Relaxed surfaces of SmIO5 (C2/c)

Miller indices refer to the conventional cell with roughly a = 9.1 Å, b = 6.5 Å, c = 7.8 Å, beta = 115.4°. A slab's termination, or an adsorbate's site, needn't be the most stable one. Unless it was free, the lattice is the bulk crystal's, which may come from another functional.

A (11-2) slab (8 I, 40 O and 8 Sm atoms), relaxed in r2SCAN+rVV10:
56
Lattice="5.5202 0 0 0.8455 10.9952 0 0 0 28.0494" pbc="T T F"
O 5.629 5.767 7.666
O 3.72 7.96 7.975
O 5.491 2.381 8.415
O 4.053 10.967 8.576
O 2.897 2.556 8.695
Sm 1.516 4.349 8.947
I 4.752 6.763 8.902
I 4.189 1.378 9.146
O 3.299 5.635 9.061
O 6.091 8.036 9.076
Sm 2.336 9.315 9.249
O 5.477 0.181 9.834
O 5.62 5.763 10.258
O 3.756 7.924 10.527
O 3.927 1.719 11.004
O 1.84 3.866 11.201
O 2.08 9.473 11.604
Sm 5.317 0.189 12.268
O 1.588 1.561 12.311
O 4.207 4.032 12.303
I 3.355 8.289 12.326
I 2.855 2.845 12.398
O 4.52 9.676 12.398
Sm 0.491 5.42 12.499
O 2.094 6.999 12.462
O 4.596 7.16 13.126
O 3.872 1.763 13.521
O 1.93 3.847 13.74
O 2.952 8.702 14.309
O 1.009 10.786 14.528
O 5.806 5.388 14.924
O 2.788 5.549 15.588
Sm 4.39 7.129 15.551
O 0.361 2.872 15.651
I 1.527 4.259 15.723
O 0.675 8.516 15.746
I 2.027 9.703 15.651
O 3.294 10.987 15.739
Sm 4.239 1.364 15.781
O 2.801 3.075 16.446
O 3.042 8.682 16.849
O 0.955 10.829 17.046
O 1.126 4.624 17.523
O 4.781 6.786 17.792
O 4.079 1.372 18.215
Sm 2.546 3.234 18.8
I 5.367 0.175 18.903
O 4.311 4.512 18.973
O 1.582 6.914 18.989
I 5.65 5.786 19.148
Sm 3.365 8.2 19.102
O 1.985 9.993 19.354
O 0.829 1.581 19.474
O 4.911 10.167 19.634
O 1.162 4.588 20.075
O 4.773 6.781 20.383

A (11-2) slab (8 I, 40 O and 8 Sm atoms), relaxed in r2SCAN+rVV10:
56
Lattice="5.5202 0 0 0.8455 10.9952 0 0 0 29.5437" pbc="T T F"
O 2.959 2.705 8.245
O 3.965 5.702 8.557
O 3.559 10.509 9.212
O 1.393 8.049 9.254
O 0.938 10.605 9.321
O 0.547 2.702 9.445
I 2.059 3.757 9.42
Sm 4.301 1.421 9.631
O 3.916 4.836 9.756
I 2.241 9.508 9.901
Sm 5.079 6.754 10.1
O 3.534 8.373 10.687
O 2.769 2.841 10.881
O 1.051 5.321 11.319
O 1.745 9.736 11.705
O 4.548 1.091 11.889
O 4.639 6.638 12.464
O 1.439 1.099 12.893
I 5.491 0.071 13.138
O 4.84 4.103 13.05
I 0.491 5.494 13.063
Sm 3.259 8.374 13.076
O 4.983 9.866 13.116
Sm 3.134 2.638 13.2
O 1.524 6.958 13.386
O 1.749 4.383 13.908
O 1.795 9.944 14.248
O 4.737 1.217 14.436
O 5.41 5.691 15.108
O 3.677 7.958 15.296
O 2.877 2.524 15.635
O 3.949 10.945 16.158
Sm 1.493 4.27 16.344
I 4.656 6.837 16.406
O 6.01 8.037 16.428
I 4.136 1.413 16.481
O 5.307 2.805 16.493
Sm 2.214 9.528 16.468
O 3.188 5.809 16.65
O 5.508 0.27 17.08
O 5.599 5.817 17.654
O 3.727 8.167 17.838
O 3.576 1.587 18.225
O 1.858 4.067 18.662
O 1.938 9.53 18.856
Sm 5.068 0.154 19.444
I 3.231 8.395 19.643
O 0.711 2.072 19.788
Sm 5.845 5.487 19.912
I 2.567 3.151 20.124
O 4.08 4.206 20.099
O 4.534 7.298 20.223
O 1.913 7.394 20.332
O 4.079 9.854 20.289
O 0.662 1.206 20.986
O 1.668 4.203 21.299

A (10-2) slab (12 I, 60 O and 12 Sm atoms), relaxed in r2SCAN+rVV10:
84
Lattice="6.4611 0 0 0 16.1916 0 0 0 25.4771" pbc="T T F"
O 6.419 1.761 7.471
O 6.363 6.362 7.525
O 0.042 9.856 7.471
O 0.098 14.458 7.525
O 1.939 0.09 7.797
O 4.522 8.186 7.797
O 3.804 3.907 7.953
Sm 6.12 4.041 8.045
O 2.657 12.003 7.953
Sm 0.341 12.137 8.045
I 0.15 0.028 8.091
I 6.311 8.124 8.091
O 1.609 8.057 8.461
O 4.852 16.153 8.461
O 1.413 4.117 9.521
O 5.049 12.213 9.521
I 3.307 4.024 9.712
I 3.154 12.12 9.712
O 3.427 5.831 9.769
O 3.034 13.927 9.769
O 0.638 0.153 9.928
Sm 3.371 8.086 9.899
O 5.823 8.249 9.928
Sm 3.09 16.182 9.899
O 3.139 2.252 10.03
O 3.322 10.348 10.03
O 5.181 3.912 10.102
O 1.28 12.008 10.102
O 4.696 0.054 11.587
O 0.023 6.26 11.599
O 1.765 8.149 11.587
O 6.438 14.355 11.599
O 2.789 4.252 11.737
O 3.672 12.348 11.737
Sm 0.356 4.009 11.758
Sm 6.105 12.105 11.758
I 6.387 8.043 11.903
I 0.074 16.139 11.903
O 0.172 1.754 11.977
O 6.289 9.85 11.977
O 4.538 7.934 12.085
O 1.923 16.03 12.085
O 5.154 4.17 13.392
O 1.307 12.266 13.392
O 3.403 2.254 13.5
O 3.058 10.35 13.5
I 3.304 4.062 13.574
I 3.157 12.158 13.574
Sm 3.586 -0.001 13.719
O 0.442 7.853 13.74
Sm 2.875 8.095 13.719
O 6.019 15.949 13.74
O 1.466 3.955 13.89
O 3.208 5.845 13.879
O 4.995 12.051 13.89
O 3.253 13.941 13.879
O 1.951 0.097 15.375
O 6.37 1.757 15.447
O 4.51 8.193 15.375
O 0.091 9.853 15.447
O 3.868 3.856 15.549
O 2.593 11.952 15.549
Sm 6.32 4.018 15.578
Sm 0.141 12.114 15.578
O 6.265 6.274 15.709
O 0.196 14.37 15.709
I 6.385 8.08 15.765
I 0.076 16.176 15.765
O 1.818 7.987 15.956
O 4.643 16.083 15.956
O 1.622 4.047 17.016
O 4.839 12.143 17.016
I 3.381 3.981 17.386
Sm 3.571 8.063 17.432
I 3.08 12.077 17.386
Sm 2.89 16.159 17.432
O 0.574 0.102 17.524
O 5.887 8.198 17.524
O 5.169 3.919 17.68
O 1.292 12.015 17.68
O 3.189 2.248 18.006
O 3.329 5.742 17.952
O 3.272 10.344 18.006
O 3.132 13.838 17.952

A (111) slab (12 I, 60 O and 12 Sm atoms), relaxed in r2SCAN+rVV10 with the first 30 atoms held:
84
Lattice="5.5202 0 0 2.2971 19.8267 0 0 0 26.365" pbc="T T F"
I 3.781 3.773 11.365
I 4.93 13.686 11.365
O 0.829 0.507 11.901
O 1.977 10.421 11.901
O 5.016 9.757 12.089
O 6.164 19.67 12.089
O 4.701 5.059 12.338
O 5.85 14.973 12.338
Sm 5.166 7.347 12.42
Sm 6.315 17.26 12.42
O 2.409 3.848 12.531
O 3.558 13.762 12.531
O 4.739 2.537 12.562
O 5.888 12.45 12.562
I 5.097 0.703 13.182
I 6.246 10.616 13.182
O 3.414 7.47 13.834
O 1.084 8.782 13.803
O 4.562 17.384 13.834
O 2.233 18.695 13.803
Sm 0.657 3.972 13.945
Sm 1.806 13.885 13.945
O 1.122 6.26 14.027
O 2.271 16.173 14.027
O 0.807 1.562 14.276
O 1.956 11.475 14.276
O 3.846 0.898 14.464
O 4.994 10.811 14.464
I 2.042 7.546 15
I 3.191 17.459 15
O 4.954 2.552 7.293
I 5.403 0.843 7.623
O 3.158 11.413 8.153
O 2.595 15.812 8.193
O 3.716 6.7 8.276
O 1.43 1.373 8.462
O 1.25 5.969 8.509
O 3.434 18.62 8.635
O 1.945 11.378 8.813
O 4.298 0.365 8.943
Sm 1.363 3.775 8.968
O 1.937 8.703 9.035
Sm 2.591 13.6 8.968
I 3.562 16.937 9.411
I 2.426 7.022 9.493
O 2.991 4.953 10.151
O 6.346 13.59 10.197
O 4.069 14.873 10.196
Sm 2.381 0.191 10.326
O 5.234 3.531 10.268
Sm 3.383 10.075 10.252
O 2.851 2.476 10.388
O 4.065 12.351 10.384
O 3.767 7.774 10.639
O 2.215 17.042 10.591
O 4.82 17.726 10.707
O 1.338 6.894 10.964
O 5.633 14.338 15.401
O 2.151 3.506 15.657
O 3.205 13.458 15.726
O 4.757 4.19 15.774
Sm 2.294 1.214 16.039
O 2.907 8.882 15.981
O 4.12 18.756 15.977
Sm 3.589 11.158 16.113
O 7.257 17.701 16.097
O 2.902 6.359 16.169
O 6.146 7.642 16.168
O 3.98 16.28 16.213
I 4.545 14.21 16.872
I 3.41 4.295 16.954
O 5.034 12.529 17.33
O 0.376 1.04 17.422
Sm 4.38 7.632 17.397
Sm 5.609 17.457 17.397
O 5.027 9.854 17.552
O 3.538 2.612 17.73
O 3.244 0.032 17.903
O 5.721 15.263 17.856
O 3.255 14.532 18.089
O 4.376 5.42 18.172
O 3.813 9.82 18.212
I 4.791 0.563 18.742
O 7.538 18.68 19.072

A (11-2) slab (12 I, 60 O and 12 Sm atoms), relaxed in r2SCAN+rVV10 with the first 28 atoms held:
84
Lattice="5.5202 0 0 0.8455 10.9952 0 0 0 34.6041" pbc="T T F"
O 2.952 8.699 14.285
O 1.074 10.857 14.512
O 5.861 5.425 14.951
Sm 4.39 7.144 15.531
O 2.823 5.526 15.633
O 6.143 8.562 15.589
O 0.32 2.934 15.693
I 1.571 4.23 15.663
I 1.994 9.728 15.663
O 3.366 10.894 15.738
Sm 4.273 1.317 15.796
O 2.801 3.036 16.375
O 2.914 8.599 16.815
O 1.036 10.757 17.042
O 1.213 4.611 17.562
O 4.855 6.77 17.789
O 4.122 1.338 18.229
Sm 2.651 3.057 18.808
I 5.352 0.143 18.941
O 1.084 1.439 18.911
O 4.403 4.474 18.866
I 5.775 5.64 18.941
O 1.627 6.807 19.015
O 4.946 9.842 18.971
Sm 3.379 8.224 19.073
O 1.908 9.943 19.653
O 1.175 4.511 20.092
O 4.817 6.67 20.319
O 5.627 5.79 7.687
O 3.727 7.978 7.986
O 5.492 2.392 8.398
O 4.055 10.983 8.57
O 2.898 2.57 8.708
I 4.748 6.781 8.926
Sm 1.516 4.369 8.951
I 4.195 1.391 9.136
O 3.294 5.651 9.066
O 6.093 8.044 9.109
Sm 2.342 9.32 9.26
O 5.478 0.196 9.828
O 5.61 5.757 10.271
O 3.755 7.928 10.537
O 3.957 1.748 11.006
O 1.869 3.885 11.21
O 2.104 9.5 11.606
Sm 5.322 0.187 12.266
O 1.598 1.569 12.282
I 2.878 2.834 12.384
O 4.215 4.038 12.356
O 2.081 7.013 12.44
I 3.351 8.3 12.351
O 4.554 9.659 12.398
Sm 0.499 5.44 12.499
O 4.578 7.135 13.127
O 3.866 1.751 13.531
O 1.91 3.836 13.742
O 5.014 0.538 20.862
O 3.058 2.622 21.073
O 3.191 8.234 21.477
Sm 1.75 9.929 22.105
O 2.708 0.335 22.248
I 4.046 1.539 22.22
O 3.215 5.709 22.206
O 5.688 8.356 22.164
O 5.326 2.804 22.322
Sm 1.601 4.186 22.338
I 4.418 7.069 22.253
O 5.665 5.869 22.998
O 5.055 0.488 23.394
O 2.967 2.625 23.598
O 4.015 7.441 24.067
O 2.159 9.611 24.333
O 1.445 4.177 24.777
Sm 5.427 6.048 25.344
I 2.728 2.983 25.468
O 1.676 7.324 25.495
O 4.475 9.718 25.538
Sm 5.408 0.004 25.653
I 3.022 8.588 25.678
O 4.025 1.803 25.896
O 3.714 4.385 26.034
O 1.432 1.981 26.206
O 4.042 7.391 26.618
O 2.142 9.579 26.917
